Relaxed surfaces of Cu7Ge2 (P-62m)

Miller indices refer to the conventional cell with roughly a = 7.0 Å, c = 2.6 Å. A slab's termination, or an adsorbate's site, needn't be the most stable one. Unless it was free, the lattice is the bulk crystal's, which may come from another functional.

A (10-10) slab (21 Cu and 6 Ge atoms), relaxed in r2SCAN:
27
Lattice="2.6465 0 0 0 7.0105 0 0 0 30.6081" pbc="T T F"
Ge 1.323 3.538 7.044
Cu 0 5.754 7.222
Cu 1.323 1.048 7.462
Cu 0 2.554 9.178
Cu 1.323 4.849 9.229
Cu 0 0.01 9.258
Cu 1.323 1.071 11.054
Ge 1.323 3.5 11.258
Cu 0 5.753 11.394
Cu 0 2.251 13.135
Ge 1.323 7.005 13.275
Cu 1.323 4.556 13.479
Cu 1.323 1.382 15.304
Cu 0 3.492 15.304
Cu 0 5.991 15.304
Cu 1.323 4.556 17.129
Ge 1.323 7.005 17.333
Cu 0 2.251 17.473
Cu 0 5.753 19.214
Ge 1.323 3.5 19.35
Cu 1.323 1.071 19.554
Cu 0 0.01 21.35
Cu 0 2.554 21.43
Cu 1.323 4.849 21.379
Cu 1.323 1.048 23.146
Cu 0 5.754 23.386
Ge 1.323 3.538 23.564

A (10-11) slab (70 Cu and 20 Ge atoms), relaxed in r2SCAN with the first 32 atoms held:
90
Lattice="7.4934 0 0 0.9347 12.3924 0 0 0 26.2703" pbc="T T F"
Ge 1.402 4.708 11.113
Ge 5.616 10.904 11.113
Cu 2.391 2.461 11.191
Cu 6.605 8.657 11.191
Cu 3.981 4.66 11.573
Cu 8.195 10.856 11.573
Cu 6.605 5.07 11.922
Cu 3.326 11.266 11.922
Cu 4.206 0.813 12.271
Cu 0.926 7.009 12.271
Cu 6.918 0.891 12.654
Ge 5.616 2.972 12.731
Cu 3.638 7.087 12.654
Ge 2.337 9.169 12.731
Cu 1.869 0.989 13.135
Cu 0.701 3.197 13.135
Cu 6.083 7.186 13.135
Cu 4.915 9.393 13.135
Ge 2.337 5.203 13.54
Ge 6.551 11.399 13.54
Cu 3.326 2.956 13.617
Cu 7.54 9.152 13.617
Cu 4.915 5.155 13.999
Cu 1.636 11.351 13.999
Cu 7.54 5.565 14.348
Cu 4.26 11.761 14.348
Cu 5.141 1.308 14.697
Cu 1.861 7.504 14.697
Cu 0.359 1.386 15.08
Cu 4.573 7.582 15.08
Ge 6.551 3.467 15.157
Ge 3.272 9.663 15.157
Cu 5 4.039 7.497
Ge 3.8 1.974 7.56
Ge 7.985 8.122 7.724
Cu 6.63 6.034 7.785
Cu 3.446 12.322 7.814
Cu 1.777 6.087 8.081
Cu 6.021 12.319 8.075
Ge 0.419 4.051 8.196
Ge 4.669 10.274 8.285
Cu 6.395 2.116 8.435
Cu 4.275 6.176 8.468
Cu 3.079 8.331 8.456
Cu 1.028 12.364 8.49
Cu 1.533 1.986 8.771
Cu 5.72 8.166 8.773
Cu 2.978 4.125 9.136
Cu 7.183 10.315 9.131
Cu 2.537 10.74 9.522
Cu 5.847 4.564 9.658
Cu 3.313 0.352 10.034
Cu 7.523 6.562 10.013
Ge 4.611 2.487 10.163
Ge 1.34 8.726 10.175
Cu 5.993 0.424 10.319
Cu 2.703 6.627 10.325
Cu 0.951 0.495 10.747
Cu 4.025 8.941 10.748
Cu 7.319 2.734 10.751
Cu 5.156 6.709 10.77
Cu 2.782 1.485 15.501
Cu 1.574 3.67 15.518
Cu 7.013 7.669 15.521
Cu 5.793 9.864 15.528
Cu 4.23 3.466 15.947
Cu 0.959 9.66 15.948
Ge 3.273 5.767 16.08
Ge 7.499 11.968 16.119
Cu 5.786 5.639 16.234
Cu 2.506 11.842 16.268
Cu 5.081 12.094 16.626
Cu 0.935 5.914 16.723
Cu 6.161 1.87 17.14
Cu 2.894 8.021 17.128
Cu 1.251 1.814 17.502
Cu 5.484 8.051 17.5
Cu 3.716 1.903 17.799
Cu 2.595 4.109 17.807
Cu 7.962 8.083 17.779
Cu 6.869 10.271 17.854
Ge 7.594 3.894 17.972
Ge 4.415 10.11 18.119
Cu 5.142 3.937 18.203
Cu 1.962 10.121 18.176
Cu 6.629 6.065 18.434
Cu 3.442 12.276 18.51
Ge 4.167 6.158 18.551
Cu 5.138 0.129 18.744
Ge 0.982 12.318 18.684

A (11-21) slab (35 Cu and 10 Ge atoms), relaxed in r2SCAN with the first 13 atoms held:
45
Lattice="7.4934 0 0 -2.3446 7.1172 0 0 0 23.6446" pbc="T T F"
Ge 5.616 4.31 10.238
Ge 2.337 6.683 10.238
Cu 1.869 2.584 11.294
Cu 0.413 0.571 11.512
Cu 4.315 2.841 11.713
Cu 1.348 4.987 11.713
Cu 3.972 5.491 11.902
Cu 3.038 0.509 12.047
Cu -0.467 3.044 12.047
Ge 5.616 0.858 12.35
Ge -0.943 5.603 12.35
Cu 2.804 3.876 13.406
Cu 1.348 1.863 13.624
Cu 0.129 0.178 7.356
Cu 3.766 5.205 7.562
Cu 2.566 0.37 7.701
Cu -0.451 2.553 7.701
Ge 4.678 2.938 7.677
Ge 1.326 5.362 7.677
Cu 2.189 3.026 7.863
Cu 5.226 0.499 7.975
Cu -1.161 5.12 7.975
Cu 1.022 1.412 9.287
Cu 4.673 6.459 9.525
Cu 3.528 1.691 9.581
Cu 0.503 3.88 9.581
Cu 3.081 4.259 9.898
Cu 6.127 1.848 10.011
Cu -0.162 6.398 10.011
Cu 5.249 4.079 13.766
Cu 2.232 6.262 13.766
Cu 3.92 1.763 14.106
Cu 0.448 4.275 14.106
Cu 4.901 6.775 14.057
Ge 6.588 2.158 14.584
Ge -0.012 6.932 14.584
Cu 3.685 5.094 15.452
Cu 5.455 0.356 15.804
Cu 2.272 3.14 15.784
Cu -1.369 5.293 15.804
Cu 0.805 1.112 16.026
Cu 4.876 3.016 16.097
Cu 1.339 5.575 16.097
Ge 3.329 1.095 16.726
Ge -0.001 3.504 16.726

A (30-32) slab (70 Cu and 20 Ge atoms), relaxed in r2SCAN with the first 36 atoms held:
90
Lattice="7.0105 0 0 0 14.5079 0 0 0 24.319" pbc="T T F"
Cu 4.754 9.788 10.422
Cu 5.954 12.251 10.393
Cu 0 0 10.498
Cu 4.513 0 10.498
Ge 3.505 2.418 10.498
Cu 5.619 7.254 10.498
Ge 3.505 12.09 10.498
Cu 5.954 2.256 10.604
Cu 4.754 4.72 10.574
Cu 1.249 3.259 11.53
Cu 2.448 5.722 11.5
Cu 2.114 0.724 11.606
Ge 0 5.56 11.606
Cu 1.008 7.978 11.606
Cu 3.505 7.978 11.606
Ge 0 10.396 11.606
Cu 2.448 10.235 11.711
Cu 1.249 12.698 11.682
Cu 4.754 11.237 12.637
Cu 5.954 13.7 12.608
Cu 0 1.448 12.713
Cu 4.513 1.448 12.713
Ge 3.505 3.866 12.713
Cu 5.619 8.702 12.713
Ge 3.505 13.538 12.713
Cu 5.954 3.705 12.819
Cu 4.754 6.168 12.789
Cu 1.249 4.707 13.745
Cu 2.448 7.17 13.715
Cu 2.114 2.173 13.821
Ge 0 7.009 13.821
Cu 1.008 9.426 13.821
Cu 3.505 9.426 13.821
Ge 0 11.844 13.821
Cu 2.448 11.683 13.926
Cu 1.249 14.146 13.897
Ge 0.027 2.653 7.023
Ge 0.14 7.507 6.962
Cu 1.258 0.508 7.45
Cu 2.43 2.934 7.36
Cu 1.065 5.171 7.371
Cu 2.498 7.47 7.449
Cu 3.532 5.21 7.461
Cu 1.332 9.771 7.468
Cu 2.121 12.357 7.526
Ge 3.649 10.521 7.715
Ge 3.598 0.838 7.902
Cu 4.797 8.387 8.21
Cu 5.714 6.01 8.275
Cu 5.962 10.87 8.287
Cu 5.946 0.871 8.383
Cu 4.758 3.212 8.367
Cu 4.498 13.031 8.384
Cu 6.993 13.152 8.374
Ge 6.926 4.091 9.263
Ge 7 8.879 9.298
Cu 2.411 4.318 9.409
Cu 2.187 13.884 9.448
Cu 1.228 1.9 9.467
Cu 1.019 6.596 9.482
Cu 3.537 6.604 9.463
Cu 2.54 8.914 9.516
Cu 1.222 11.255 9.544
Cu 6.045 0.513 14.803
Cu 4.524 2.83 14.837
Cu 4.727 12.68 14.775
Cu 0.032 2.823 14.856
Cu 5.917 5.109 14.91
Cu 4.733 7.527 14.852
Cu 5.692 10.05 14.871
Ge 3.494 0.547 15.021
Ge 3.42 5.336 15.056
Cu 2.441 8.555 15.936
Cu 3.488 10.782 15.945
Cu 0.993 10.903 15.935
Cu 2.209 3.417 16.044
Cu 1.253 6.215 15.952
Cu 2.457 13.064 16.032
Cu 1.291 1.04 16.109
Ge 0.092 8.589 16.417
Ge 0.144 13.414 16.604
Cu 5.626 11.577 16.794
Cu 6.003 1.957 16.87
Cu 0.027 4.217 16.858
Cu 4.57 4.255 16.948
Cu 4.763 8.918 16.869
Cu 4.837 14.164 16.851
Cu 5.935 6.493 16.96
Ge 3.532 6.774 17.296
Ge 3.645 1.92 17.357
